Relaxed structures: amorphous SiO2/HfO2 with an oxide layer of 75% Ba and 25% Ac

Each slab has the added oxide between SiO2 below and HfO2 above. Learned potentials melted, quenched and relaxed it. DFT then relaxed only its middle, for up to 12 steps.

A slab (Ac2Ba6Hf24O105Si24), relaxed in r2SCAN:
161
Lattice="10.5 0 0 0 10.5 0 0 0 30" pbc="T T F"
O 7.074 5.351 5.402
O 8.519 3.264 5.473
O 4.987 6.878 5.562
O 9.658 9.838 5.593
O 0.181 1.954 5.741
O 5.812 2.971 5.84
O 0.359 4.674 5.753
O 2.232 6.563 5.832
O 10.15 7.222 5.764
O 7.643 7.976 5.842
O 3.707 4.437 5.876
Si 7.146 3.866 6.07
Si 6.57 6.749 6.052
Si 9.993 3.36 6.164
Si 3.713 6.039 6.224
Si 0.732 6.16 6.333
Si 9.18 8.419 6.269
Si 0.029 0.477 6.393
O 3.584 1.677 6.485
Si 4.358 3.107 6.574
O 1.559 10.446 6.601
Si 2.772 0.63 7.443
O 6.54 6.491 7.64
O 7.267 3.893 7.695
O 9.779 0.637 7.837
O 9.819 3.483 7.775
O 3.912 6.239 7.828
O 9.44 8.628 7.888
O 0.684 6.24 7.963
O 3.672 9.899 8.045
O 4.418 3.445 8.144
Si 8.556 4.02 8.65
O 2.139 1.494 8.671
Si 5.299 6.483 8.652
Si 9.726 9.904 8.914
O 8.817 5.601 8.973
O 5.286 8.022 9.172
Si 10.478 5.719 9.336
Si 4.011 8.992 9.42
Si 4.204 4.205 9.563
O 0.717 9.926 9.594
O 5.405 5.332 9.765
O 2.83 5.064 9.854
O 2.893 7.882 9.913
O 8.506 10.064 9.921
Si 1.363 0.876 9.994
O 8.355 3.112 9.95
O 0.114 4.316 10.218
O 0.106 1.762 10.459
O 0.721 6.65 10.454
O 4.487 3.063 10.641
Si 2.38 6.496 10.592
O 4.304 10.034 10.611
Si 9.757 3.052 10.772
O 2.243 0.824 11.338
Si 8.175 9.813 11.541
O 6.903 8.894 11.799
Si 3.625 0.166 11.96
Ba 8.257 6.76 12.018
O 7.965 0.836 12.15
O 2.894 6.311 12.103
O 9.499 9.093 12.106
Si 4.968 2.913 12.174
O 9.274 3.118 12.322
O 6.573 3.089 12.415
O 4.532 1.409 12.58
Si 7.909 2.249 12.88
O 4.288 4.105 13.019
O 3.308 9.693 13.157
Si 3.337 5.41 13.435
Ba 0.705 9.517 13.842
O 2 4.833 14.118
O 7.8 7.561 14.25
O 4.208 6.325 14.422
O 8.061 2.26 14.454
Ba 5.566 8.771 14.48
O 8.949 5.327 14.559
Ac 0.038 3.563 14.776
Si 8.879 6.834 15.221
O 0.349 1.145 15.319
O 10.361 7.492 15.31
Ba 6.336 4.717 15.54
Ba 2.237 6.569 16.304
O 3.893 8.897 16.548
Ba 2.828 1.484 16.562
O 7.665 9.576 16.581
Ac 8.732 1.13 16.66
O 8.082 6.704 16.67
O 4.355 3.595 16.892
O 0.901 3.472 17.039
O 7.802 3.383 17.077
Hf 8.016 8.226 17.943
O 5.43 0.202 18.433
O 6.034 7.923 18.419
Hf 4.285 9.016 18.427
O 9.972 7.451 18.47
O 6.054 5.247 18.604
O 2.42 7.803 18.605
O 9.61 10.065 18.621
O 2.337 10.355 18.641
O 2.555 5.2 18.659
Hf 4.336 4.031 18.773
Hf 7.618 3.857 18.947
Hf 0.958 3.833 18.962
O 9.555 4.665 18.95
Hf 0.785 8.85 19.126
O 2.875 2.635 19.21
O 8.128 1.928 19.331
O 5.779 2.856 19.651
O 0.478 2.109 19.907
O 7.917 7.507 20.022
Hf 6.051 0.949 20.122
Hf 2.373 1.027 20.25
Hf 9.579 6.305 20.215
Hf 6.057 6.614 20.16
Hf 9.435 0.768 20.254
Hf 2.62 6.511 20.275
O 4.312 7.714 20.265
O 0.788 7.577 20.639
O 4.207 0.163 20.722
O 0.889 5.056 20.712
O 7.73 5.086 20.727
O 4.266 5.169 20.682
O 0.759 10.227 20.744
O 7.674 10.343 20.76
O 2.5 1.05 22.375
O 6.005 1.046 22.374
O 9.503 1.05 22.378
O 2.5 6.301 22.376
O 6.005 6.297 22.371
O 9.506 6.298 22.372
O 2.504 3.771 22.571
O 6.003 3.769 22.564
O 9.504 3.77 22.573
O 2.502 9.022 22.573
O 6.004 9.019 22.567
O 9.503 9.021 22.568
Hf 0.754 4.886 22.86
Hf 4.254 4.885 22.855
Hf 7.754 4.884 22.854
Hf 0.752 10.136 22.86
Hf 4.254 10.134 22.857
Hf 7.754 10.136 22.858
Hf 2.503 2.298 23.96
Hf 6.003 2.299 23.957
Hf 9.503 2.298 23.964
Hf 2.502 7.549 23.961
Hf 6.004 7.547 23.957
Hf 9.502 7.548 23.957
O 0.753 1.004 24.335
O 4.253 1.002 24.329
O 7.754 1.004 24.334
O 0.751 6.253 24.334
O 4.255 6.251 24.33
O 7.754 6.253 24.327
O 0.754 3.446 24.387
O 4.254 3.444 24.383
O 7.75 3.446 24.384
O 0.75 8.696 24.385
O 4.254 8.693 24.384
O 7.752 8.695 24.385

A slab (Ac2Ba6Hf24O105Si24), relaxed in r2SCAN:
161
Lattice="10.5 0 0 0 10.5 0 0 0 30" pbc="T T F"
O 1.726 0.815 5.406
O 8.563 4.352 5.46
O 8.873 7.211 5.539
O 9.904 9.843 5.527
O 4.494 1.259 5.605
O 7.326 1.817 5.73
O 9.898 2.016 5.764
O 2.766 3.223 5.787
O 5.592 3.574 6.011
Si 0.227 0.651 6.068
Si 2.967 1.622 6.098
Si 8.563 2.838 6.145
Si 8.208 5.837 6.116
O 6.58 5.995 6.068
Si 5.797 2.002 6.273
O 1.761 5.754 6.292
Si 9.53 8.482 6.355
Si 2.728 4.519 6.741
Si 5.654 4.928 6.877
O 0.451 7.987 6.909
O 4.114 5.325 7.002
Si 1.43 6.865 7.443
O 8.553 8.902 7.568
O 0.432 0.506 7.684
O 2.876 1.287 7.692
O 8.64 5.703 7.686
O 5.712 1.647 7.844
O 8.455 3.114 7.759
O 2.737 7.598 8.073
O 4.41 9.668 8.116
O 2.188 3.916 8.156
O 6.353 4.644 8.323
Si 7.969 4.474 8.533
Si 5.356 0.349 8.74
Si 1.719 0.686 8.667
O 0.811 6.047 8.695
Si 3.39 8.744 8.95
O 6.681 10.021 8.986
Si 8.082 9.222 9.066
Si 1.648 4.862 9.395
O 2.178 9.781 9.385
O 1.427 1.753 9.839
O 9.141 10.306 9.769
O 4.711 0.828 10.13
O 8.291 4.303 10.079
O 7.919 8.02 10.085
O 2.868 5.532 10.201
O 4.142 7.919 10.157
O 0.616 4.247 10.46
Si 3.655 6.614 11.112
O 8.399 1.853 11.227
Si 9.099 0.366 11.295
Si 1.413 1.502 11.424
Si 8.156 3.433 11.435
O 4.395 2.977 11.617
O 4.947 5.718 11.627
Si 4.405 1.33 11.656
O 0.212 0.473 11.771
O 2.81 0.873 11.925
Ba 6.284 8.802 11.891
Si 0.436 4.192 12.078
O 6.786 3.841 12.154
Si 5.202 4.221 12.329
O 2.869 7.329 12.295
O 1.214 2.781 12.41
O 9.336 3.97 12.421
Ba 0.293 8.081 12.421
O 8.522 9.848 12.361
O 5.246 0.553 12.724
O 0.848 5.439 12.942
O 4.844 4.344 13.868
Ba 2.105 1.159 14.629
Ba 2.913 6.23 14.722
Ba 9.396 5.284 14.977
O 0.409 7.332 14.998
O 0.077 3.167 15.509
O 0.361 10.191 15.506
O 2.628 3.586 15.715
O 6.419 1.105 15.933
Ac 5.071 3.324 16.111
O 5.939 8.319 16.143
O 4.854 5.857 16.415
Ba 8.981 1.21 16.527
O 7.405 5.832 16.507
Hf 0.627 8.562 16.482
O 3.799 1.152 16.624
Si 1.261 3.433 16.573
O 2.668 8.503 16.656
Hf 5.373 10.226 16.732
Si 6.083 6.816 16.773
O 9.276 8.532 17.435
O 1.181 2.136 17.594
O 1.16 4.682 17.605
O 8.767 3.543 17.881
O 6.624 10.243 18.337
O 6.121 3.68 18.36
O 6.507 7.019 18.415
Hf 2.852 1.312 18.501
O 3.496 3.343 18.543
Hf 7.641 5.02 18.474
O 1.25 7.151 18.461
O 1.524 10.121 18.465
O 4.155 10.105 18.462
O 3.886 6.757 18.642
Hf 2.864 8.495 18.763
Hf 2.727 5.179 18.905
Hf 8.208 9.113 18.958
O 9.266 0.371 19.189
O 9.281 5.618 19.545
Ac 10.278 3.239 19.692
O 4.16 1.484 20.108
Hf 5.253 3.258 20.103
Hf 0.171 6.874 20.113
Hf 0.395 10.21 20.13
Hf 5.469 10.364 20.13
Hf 5.332 6.814 20.155
O 9.573 8.537 20.311
O 1.43 1.463 20.411
O 4.198 5.042 20.403
O 4.311 8.567 20.354
O 6.775 5.093 20.465
O 1.439 5.159 20.459
O 6.85 8.648 20.536
O 6.643 1.606 20.59
O 1.634 8.552 20.573
O 0.367 3.325 22.208
O 5.617 3.325 22.214
O 0.365 6.827 22.209
O 5.615 6.828 22.214
O 0.365 10.325 22.209
O 5.614 10.326 22.215
O 2.896 3.326 22.407
O 8.144 3.327 22.411
O 2.894 6.826 22.408
O 8.142 6.829 22.412
O 2.893 10.327 22.409
O 8.142 10.327 22.412
Hf 1.782 1.577 22.692
Hf 7.031 1.577 22.7
Hf 1.783 5.075 22.693
Hf 7.033 5.077 22.698
Hf 1.781 8.576 22.693
Hf 7.029 8.578 22.701
Hf 4.368 3.325 23.798
Hf 9.62 3.326 23.796
Hf 4.366 6.825 23.798
Hf 9.618 6.827 23.796
Hf 4.365 10.326 23.799
Hf 9.618 10.326 23.796
O 0.413 1.577 24.163
O 3.221 1.577 24.221
O 5.662 1.576 24.171
O 8.473 1.577 24.224
O 0.414 5.074 24.163
O 3.222 5.076 24.222
O 5.662 5.076 24.168
O 8.474 5.079 24.223
O 0.413 8.577 24.166
O 3.22 8.576 24.22
O 5.661 8.576 24.173
O 8.473 8.578 24.225

A slab (Ac2Ba6Hf24O105Si24), relaxed in r2SCAN:
161
Lattice="10.5 0 0 0 10.5 0 0 0 30" pbc="T T F"
O 9.453 1.031 5.448
O 0.976 9.902 5.44
O 2.692 1.472 5.461
O 9.105 8.671 5.647
O 3.424 9.337 5.633
O 3.265 4.152 5.683
O 4.354 6.725 5.706
O 8.498 3.562 5.83
Si 9.963 10.041 5.96
O 0.69 3.065 6.079
O 5.934 4.643 6.118
Si 2.359 10.477 6.055
Si 9.647 2.476 6.243
Si 2.338 2.895 6.211
O 8.193 6.123 6.174
Si 4.397 5.188 6.321
Si 4.208 8.184 6.453
Si 7.524 4.675 6.558
O 5.645 8.907 6.732
Si 8.807 7.499 6.78
O 10.143 7.243 7.643
O 9.979 10.101 7.582
O 2.252 0.192 7.687
O 9.347 2.107 7.806
O 2.799 2.696 7.767
O 3.351 7.867 7.806
O 7.481 0.161 7.934
O 3.961 5.355 7.889
O 7.769 8.031 7.887
Si 6.704 9.219 7.917
O 7.533 4.379 8.145
Si 9.003 0.622 8.363
Si 2.952 1.328 8.632
Si 3.072 6.487 8.642
O 1.5 6.109 8.775
O 4.458 0.77 8.896
Si 0.262 7.091 9.08
O 5.899 9.18 9.37
O 0.529 8.604 9.648
Si 7.165 4.08 9.738
O 9.373 0.259 9.924
O 2.166 1.545 9.939
Si 4.74 10.115 10.025
O 5.696 3.741 10.144
O 9.873 6.212 10.057
O 8.258 2.89 10.187
O 3.446 6.706 10.246
O 3.424 9.252 10.519
O 7.59 5.419 10.734
Si 10.405 9.721 10.654
O 0.282 2.432 11.153
Si 9.089 5.645 11.323
Si 3.017 7.873 11.313
O 5.2 0.343 11.414
Si 1.567 1.525 11.408
Si 9.218 2.682 11.485
O 0.995 0.002 11.593
O 9.59 8.911 11.809
O 1.491 7.725 11.918
O 9.409 4.228 12.028
O 2.937 1.761 12.271
Ba 4.999 4.381 12.517
O 9.687 6.494 12.571
Si 4.346 1.013 12.69
O 8.661 1.874 12.736
O 3.928 7.709 12.654
Si 0.03 7.866 12.708
Ba 7.397 10.073 13.228
O 5.328 1.942 13.492
O 3.823 10.223 13.548
O 0.954 2.65 13.85
Si 4.05 8.665 14.006
O 8.069 7.595 14.24
O 0.187 8.353 14.215
O 3.053 4.549 14.424
Ac 9.184 3.795 14.542
O 5.537 8.422 14.531
O 6.722 4.885 14.619
Si 1.926 3.447 14.888
Ba 1.342 0.308 15.06
O 2.976 8.498 15.173
Hf 6.59 6.726 15.302
O 0.796 4.389 15.684
O 7.876 9.785 15.727
Hf 9.227 8.124 15.821
O 2.627 2.403 15.925
O 9.305 2.044 16.103
Ac 2.368 6.312 16.146
Ba 5.1 3.234 16.718
O 4.958 6.599 16.698
O 7.877 6.971 16.719
O 0.048 6.899 16.819
O 10.209 9.765 16.86
Hf 8.458 0.586 17.055
Ba 4.851 9.701 17.263
O 6.603 1.102 17.617
Ba 0.321 3.091 18.115
O 6.877 4.851 18.286
O 1.744 5.292 18.343
O 1.635 0.852 18.454
O 1.649 8.278 18.504
Hf 5.581 6.289 18.63
O 6.363 8.236 18.576
O 4.283 4.625 18.696
Hf 0.217 6.604 18.827
Hf 0.292 9.853 18.85
O 8.89 0.103 18.999
O 8.349 2.664 19.142
O 4.673 1.725 19.263
O 9.653 5.104 19.439
O 9.568 8.152 19.484
Hf 6.761 1.456 19.676
O 3.871 9.807 19.662
Hf 7.853 4.45 19.943
Hf 2.945 1.153 19.995
Hf 2.856 4.934 19.991
O 4.057 6.772 19.969
Hf 7.649 8.421 20.045
Hf 2.802 8.298 20.189
O 2.032 3.066 20.325
O 6.912 6.51 20.458
O 1.462 6.552 20.576
O 1.399 9.982 20.617
O 6.706 10.113 20.587
O 6.425 3.157 20.674
O 2.684 1.309 22.22
O 7.934 1.308 22.222
O 2.683 4.803 22.218
O 7.933 4.805 22.223
O 2.682 8.308 22.216
O 7.931 8.306 22.221
O 0.156 1.312 22.417
O 5.405 1.304 22.41
O 0.154 4.807 22.414
O 5.405 4.801 22.415
O 0.154 8.308 22.416
O 5.404 8.302 22.413
Hf 1.273 3.059 22.704
Hf 6.523 3.053 22.703
Hf 1.268 6.557 22.7
Hf 6.519 6.553 22.704
Hf 1.27 10.059 22.702
Hf 6.521 10.054 22.703
Hf 3.938 1.303 23.804
Hf 9.186 1.308 23.807
Hf 3.934 4.801 23.804
Hf 9.186 4.805 23.807
Hf 3.932 8.302 23.801
Hf 9.182 8.306 23.806
O 5.084 3.05 24.229
O 2.642 3.057 24.18
O 7.891 3.056 24.18
O 10.334 3.059 24.233
O 2.638 6.558 24.171
O 5.079 6.551 24.228
O 7.888 6.559 24.178
O 10.33 6.555 24.229
O 2.64 10.054 24.175
O 5.081 10.053 24.225
O 7.889 10.057 24.178
O 10.331 10.058 24.228

A slab (Ac2Ba6Hf24O105Si24), relaxed in r2SCAN:
161
Lattice="10.5 0 0 0 10.5 0 0 0 30" pbc="T T F"
O 9.097 1.572 5.355
O 8.231 4.339 5.444
O 7.171 6.848 5.446
O 8.261 9.441 5.501
O 0.413 10.182 5.745
Si 9.341 0.075 6.007
Si 8.939 3.014 6.147
O 5.529 4.785 6.116
Si 7.1 5.345 6.126
Si 7.196 8.347 6.133
O 3.192 10.084 6.096
O 5.653 8.899 6.151
O 5.599 0.946 6.33
O 2.897 3.779 6.569
O 10.487 3.394 6.658
Si 4.717 10.113 6.716
Si 1.708 10.411 6.728
O 1.726 1.472 7.167
O 7.702 2.66 7.171
Si 1.526 3.075 7.232
Si 4.393 4.19 7.174
Si 6.295 1.896 7.468
O 9.164 0.213 7.624
O 7.541 5.536 7.685
O 7.702 8.119 7.663
O 5.116 2.912 7.87
O 1.435 9.415 7.985
O 4.487 10.1 8.326
O 4.138 5.215 8.407
Si 7.386 6.855 8.629
O 6.744 0.899 8.66
O 1.603 3.578 8.765
Si 8.28 0.438 8.945
O 3.253 7.621 8.85
O 5.848 6.997 9.128
Si 4.336 6.51 9.292
Si 2.157 8.741 9.292
Si 4.35 0.029 9.88
O 9.052 1.505 9.893
O 8.286 6.616 9.932
O 7.972 9.661 9.925
O 4.314 1.608 10.185
O 2.93 9.83 10.247
Si 1.27 3.679 10.338
O 1.122 8.06 10.31
O 0.881 2.185 10.849
O 5.451 9.857 10.85
O 4.139 6.104 10.851
O 2.851 3.692 10.996
O 0.469 4.83 10.984
Si 10.098 1.278 11.127
O 0.05 10.247 11.138
Si 7.005 9.573 11.235
Si 3.959 2.43 11.541
Si 8.245 7.054 11.49
Si 0.385 8.739 11.607
O 6.942 8.027 11.718
Si 3.806 4.857 11.849
O 9.513 7.951 11.811
O 4.977 3.696 11.882
O 7.476 0.027 12.431
O 9.48 1.677 12.586
O 8.111 5.894 12.591
O 3.422 1.621 12.745
Ba 3.82 8.127 12.81
O 1.23 8.674 12.962
O 3.092 5.369 13.133
Si 8.556 0.664 13.517
Ba 0.579 4.32 13.579
Si 8.391 6.042 14.211
O 9.408 10.015 14.248
O 9.775 6.828 14.47
O 7.691 1.508 14.596
O 3.942 9.644 14.677
O 8.547 4.554 14.791
O 5.806 4.604 15.036
O 7.194 6.877 14.984
Hf 0.466 8.551 14.964
O 4.541 7.023 15.153
Ba 3.329 1.431 15.282
Si 5.821 6.13 15.557
O 1.849 7.235 15.605
Hf 7.159 3.142 15.706
O 1.361 3.258 15.782
O 1.645 9.803 16.095
Hf 3.516 8.546 16.221
Ba 7.536 9.542 16.293
Ba 3.179 4.875 16.601
O 9.934 8.561 16.747
O 5.581 2.376 16.796
O 8.44 3.147 17.093
Ba 10.138 5.875 17.146
O 5.717 6.04 17.154
O 5.152 9.274 17.197
Ac 0.147 2.429 17.836
Hf 0.837 9.34 18.088
O 2.748 8.463 18.155
O 1.746 0.676 18.466
O 1.402 4.33 18.479
O 7.024 0.599 18.584
O 7.036 7.801 18.636
Hf 5.627 2.239 18.841
O 6.348 4.159 18.996
O 0.657 7.608 19.088
Hf 5.745 9.366 19.143
Hf 5.729 6.205 19.151
O 9.67 10.125 19.214
O 3.765 2.798 19.33
O 9.117 5.361 19.328
O 3.742 5.675 19.278
O 4.609 0.467 19.65
O 9.232 2.49 19.91
O 4.677 7.895 19.958
Hf 2.485 4.241 20.109
Hf 2.609 7.586 20.054
Hf 8.268 0.738 20.209
Hf 2.736 0.854 20.184
Hf 7.986 4.091 20.237
Ac 8.95 7.66 20.158
O 6.779 2.278 20.693
O 1.936 9.479 20.66
O 1.618 2.452 20.755
O 6.918 5.92 20.785
O 1.644 5.961 20.83
O 7.102 9.55 20.75
O 2.89 0.692 22.388
O 8.142 0.7 22.395
O 2.892 4.196 22.389
O 8.142 4.19 22.395
O 2.892 7.694 22.393
O 8.141 7.694 22.394
O 0.363 0.694 22.584
O 5.614 0.696 22.584
O 0.364 4.196 22.586
O 5.614 4.193 22.588
O 0.363 7.695 22.587
O 5.615 7.694 22.588
Hf 1.478 2.445 22.87
Hf 6.732 2.444 22.88
Hf 1.48 5.945 22.876
Hf 6.729 5.943 22.878
Hf 1.479 9.445 22.874
Hf 6.729 9.446 22.875
Hf 4.142 0.693 23.974
Hf 9.395 0.694 23.978
Hf 4.142 4.192 23.976
Hf 9.395 4.193 23.979
Hf 4.143 7.693 23.977
Hf 9.394 7.694 23.978
O 2.848 2.445 24.343
O 2.849 9.448 24.349
O 8.099 9.448 24.349
O 0.043 2.443 24.399
O 5.29 2.442 24.402
O 8.099 2.447 24.358
O 0.041 5.944 24.402
O 2.848 5.945 24.351
O 5.29 5.943 24.402
O 8.099 5.946 24.351
O 0.041 9.444 24.402
O 5.289 9.444 24.399

A slab (Ac2Ba6Hf24O105Si24), relaxed in r2SCAN:
161
Lattice="10.5 0 0 0 10.5 0 0 0 30" pbc="T T F"
O 8.393 4.509 5.223
O 8.244 7.063 5.213
O 7.973 9.884 5.297
O 0.347 5.81 5.434
O 7.394 2.097 5.565
O 5.726 4.216 5.698
O 3.001 4.612 5.727
Si 9.213 5.822 5.749
O 9.852 1.128 5.901
Si 7.237 3.66 6.002
Si 8.248 0.815 6.074
O 0.649 3.451 6.145
Si 8.273 8.459 6.054
Si 1.443 4.853 6.237
O 4.195 2.248 6.334
Si 4.308 3.884 6.421
O 9.821 8.393 6.491
Si 0.405 1.994 6.781
O 1.873 1.411 7.032
O 1.326 9.439 7.301
Si 3.43 1.327 7.422
O 9.158 5.789 7.376
O 7.431 8.527 7.47
O 3.8 10.243 7.526
O 7.784 0.582 7.627
O 7.485 3.846 7.614
O 1.698 5.361 7.768
Si 0.031 8.687 7.894
O 4.382 4.26 8.025
O 3.086 7.684 8.088
Si 2.68 9.255 8.149
O 10.147 2.132 8.177
Si 8.338 4.94 8.472
Si 7.905 9.722 8.508
Si 1.965 6.646 8.707
O 0.535 7.417 8.764
O 9.495 9.501 8.838
O 3.798 1.893 8.894
Si 4.363 3.332 9.373
O 7.923 6.234 9.436
O 1.555 1.212 9.66
Si 0.256 2.14 9.702
O 2.744 9.477 9.738
O 8.518 3.873 9.763
O 6.915 9.678 9.782
O 5.843 3.336 10.006
O 0.748 3.662 10.075
O 2.102 6.084 10.217
O 3.373 3.892 10.527
Si 2.445 0.279 10.67
Si 7.215 3.704 10.762
Si 1.905 4.548 10.818
O 9.872 1.41 10.878
Si 8.038 6.403 11.083
Si 6.577 9.219 11.325
O 3.528 1.019 11.493
O 7.382 7.816 11.545
O 7.12 5.11 11.608
O 1.256 10.076 11.588
O 7.547 2.563 11.825
O 9.459 6.286 11.822
O 5.047 8.882 11.795
Si 0.052 0.534 12.124
O 7.107 10.439 12.231
O 1.579 4.717 12.359
Ac 1.067 7.468 12.59
Si 7.062 1.424 12.901
O 9.724 9.947 12.99
O 0.538 1.629 13.214
O 3.517 7.074 13.202
Si 4.402 8.435 13.248
Ba 3.454 2.725 13.274
Ba 9.716 3.891 13.386
O 5.679 1.71 13.603
O 3.185 9.499 13.742
O 8.199 1.548 14.045
O 5.525 8.345 14.402
O 0.978 6.682 14.75
Hf 9.792 0.489 14.79
Ba 7.705 7.3 15.25
Si 2.666 10.15 15.164
O 3.23 1.131 15.357
O 1.061 10.072 15.389
Ba 5.991 0.226 15.684
O 4.296 4.315 15.693
Ac 3.148 6.604 15.695
O 8.675 9.702 15.716
O 10.068 2.399 15.766
O 7.813 4.528 16.158
O 3.347 9.163 16.315
Hf 5.866 4.338 16.876
O 5.486 6.406 16.965
Ba 2.19 2.62 17.121
O 6.775 2.369 17.2
Hf 8.849 3.004 17.17
Ba 10.129 8.979 17.758
O 7.721 7.93 17.857
O 4.632 0.479 18.087
O 9.291 1.158 18.087
O 10.285 3.863 18.315
O 2.192 7.696 18.318
Hf 3.323 9.476 18.344
O 4.699 3.483 18.362
O 1.766 0.35 18.497
Hf 6.23 7.102 18.647
O 6.818 5.2 18.905
Hf 5.887 1.697 18.987
O 2.327 4.972 19.089
O 4.651 8.202 19.258
O 7.052 0.235 19.669
O 7.693 2.847 19.671
Hf 8.755 1.133 19.928
Hf 0.66 4.201 20.032
O 2.206 2.6 20.054
Hf 3.782 3.954 20.082
Hf 2.83 7.126 20.16
Hf 1.603 0.619 20.419
O 2.583 9.332 20.419
O 10.232 10.076 20.406
O 4.896 2.307 20.647
O 4.417 5.831 20.583
Hf 7.612 4.683 20.655
O 9.474 5.255 20.665
O 10.43 2.184 20.788
O 1.307 6.154 21.04
O 6.82 6.358 21.685
O 9.02 7.678 21.96
O 8.415 3.45 22.138
O 3.348 3.992 22.23
O 5.979 0.611 22.339
O 5.877 4.058 22.348
Hf 9.773 9.522 22.304
O 3.366 0.613 22.39
O 8.686 0.715 22.367
O 3.416 7.462 22.354
O 0.594 4.085 22.573
Hf 10.425 6.081 22.555
Hf 4.856 2.339 22.725
Hf 10.024 2.283 22.832
Hf 4.962 5.872 22.755
O 0.666 0.426 22.897
O 0.688 8.03 23.103
Hf 4.763 9.552 23.068
Hf 7.537 7.294 23.427
O 5.561 7.82 23.557
Hf 7.448 3.986 23.751
O 8.841 5.718 23.763
Hf 7.316 0.672 23.904
Hf 2.142 4.088 23.875
O 8.276 9.193 23.866
Hf 2.241 0.808 24.036
Hf 2.382 7.434 24.012
O 6.21 2.424 24.234
O 3.489 2.409 24.266
O 3.567 5.7 24.274
O 6.411 5.66 24.253
O 1.113 5.843 24.316
O 8.685 2.342 24.385
O 1.011 2.418 24.438
O 2.943 9.389 24.461
O 5.7 10.229 24.643

A slab (Ac2Ba6Hf24O105Si24), relaxed in r2SCAN:
161
Lattice="10.5 0 0 0 10.5 0 0 0 30" pbc="T T F"
O 4.413 2.258 5.387
O 3.94 5.146 5.437
O 2.058 3.404 5.576
O 4.41 7.723 5.691
O 2.868 0.084 5.847
O 1.858 6.798 5.846
O 5.436 10.142 5.778
Si 3.628 3.621 5.921
O 9.622 7.086 5.895
Si 4.308 0.776 6.135
O 0.536 1.276 6.084
O 7.02 7.79 6.052
Si 3.434 6.524 6.173
Si 5.616 8.594 6.342
O 0.703 9.109 6.265
O 10.113 3.799 6.416
Si 0.883 2.815 6.505
O 7.891 5.193 6.525
Si 0.564 7.515 6.523
Si 8.194 6.815 6.646
Si 1.424 10.497 6.584
O 8.135 2.381 7.237
Si 8.693 3.921 7.19
O 3.928 3.719 7.51
O 4.317 1.161 7.727
O 3.536 6.479 7.783
O 1.507 2.741 8.021
O 5.439 8.671 7.959
O 0.491 7.145 8.119
O 1.609 0.13 8.206
O 8.406 7.182 8.227
O 6.822 0.281 8.255
Si 7.302 1.797 8.521
Si 4.563 2.6 8.464
O 6.127 2.892 8.562
O 8.848 4.271 8.75
Si 1.221 1.483 9.008
Si 6.03 9.64 9.109
Si 9.74 7.282 9.165
Si 3.803 6.758 9.348
O 10.297 1.796 9.634
O 5.289 6.31 9.785
O 4.116 2.589 9.997
O 5.003 0.058 10.09
O 7.86 1.72 10.071
O 10.071 5.978 10.068
O 3.632 8.251 10.093
O 6.769 8.573 10.092
Si 8.844 4.965 10.206
O 2.211 1.171 10.29
O 2.567 6.185 10.307
O 9.562 8.436 10.259
O 7.587 5.869 10.638
Si 3.847 1.114 10.727
Si 6.422 7.037 10.749
Si 9.246 2.118 10.851
O 9.21 3.739 11.191
Si 2.526 7.643 11.159
O 1.341 8.746 11.224
Si 10.314 8.362 11.739
O 9.658 1.431 12.194
O 3.871 1.24 12.292
Ba 1.61 2.965 12.312
O 6.118 7.35 12.264
O 0.133 6.892 12.445
Ba 7.127 10.177 12.537
O 2.747 7.208 12.722
O 9.492 9.207 12.77
Si 1.344 6.766 13.541
O 1.581 5.173 13.856
Ba 5.225 5.906 14.264
Ba 10.484 0.189 14.647
O 7.926 0.464 14.71
O 1.099 7.682 14.817
O 1.369 2.758 14.858
Si 1.483 4.299 15.356
O 4.489 7.722 15.847
O 2.954 4.577 16.028
O 6.889 5.658 15.953
O 0.374 5.1 16.202
Ba 8.805 7.013 16.324
Ba 3.803 1.871 16.442
Hf 7.52 0.712 16.575
O 6.34 2.266 16.573
O 6.036 9.823 16.812
Ac 2.233 6.943 16.887
Si 4.684 8.894 16.897
O 9.418 10.179 16.906
O 3.244 9.697 16.956
Ac 6.387 4.4 17.992
O 4.791 8.371 18.471
O 1.024 8.506 18.535
O 4.178 3.106 18.584
O 8.498 3.155 18.551
O 4.117 5.844 18.607
O 8.464 5.872 18.633
O 7.852 0.581 18.74
O 7.996 8.536 18.715
O 1.111 0.537 18.761
O 1.111 3.275 18.776
O 1.146 5.818 18.849
O 4.55 0.43 18.927
Hf 9.791 9.793 18.894
Hf 2.723 9.836 19.073
Hf 9.918 4.44 19.159
Hf 6.323 9.723 19.244
Hf 2.773 4.4 19.275
O 6.32 2.977 20.217
Hf 8.059 7.089 20.247
Hf 1.046 1.882 20.33
Hf 4.604 1.941 20.307
Hf 8.071 1.995 20.258
Hf 4.614 6.975 20.258
Hf 1.023 7.207 20.333
O 2.859 8.246 20.31
O 9.818 8.296 20.415
O 9.777 0.528 20.608
O 6.312 5.803 20.6
O 6.257 8.284 20.588
O 2.817 3.018 20.731
O 9.846 3.088 20.678
O 2.739 0.49 20.759
O 6.34 0.514 20.806
O 2.853 5.749 20.831
O 9.845 5.77 20.779
O 1.062 1.66 22.418
O 4.563 1.658 22.415
O 8.064 1.658 22.416
O 1.062 6.911 22.425
O 4.562 6.909 22.42
O 8.067 6.908 22.423
O 1.065 4.385 22.617
O 4.563 4.384 22.616
O 8.066 4.383 22.615
O 1.065 9.633 22.615
O 4.565 9.632 22.612
O 8.069 9.631 22.615
Hf 2.815 0.247 22.9
Hf 6.317 0.246 22.9
Hf 9.816 0.247 22.902
Hf 2.814 5.499 22.908
Hf 6.316 5.497 22.906
Hf 9.815 5.499 22.909
Hf 1.064 2.911 24.003
Hf 4.564 2.909 24.001
Hf 8.065 2.909 24.002
Hf 1.065 8.164 24.008
Hf 4.566 8.162 24.004
Hf 8.067 8.161 24.006
O 2.817 1.617 24.371
O 6.315 1.617 24.369
O 9.812 1.615 24.374
O 2.813 4.057 24.431
O 6.315 4.057 24.429
O 9.815 4.056 24.431
O 2.82 6.868 24.38
O 6.312 6.869 24.375
O 9.813 6.866 24.384
O 2.814 9.31 24.428
O 6.317 9.309 24.427
O 9.817 9.308 24.431
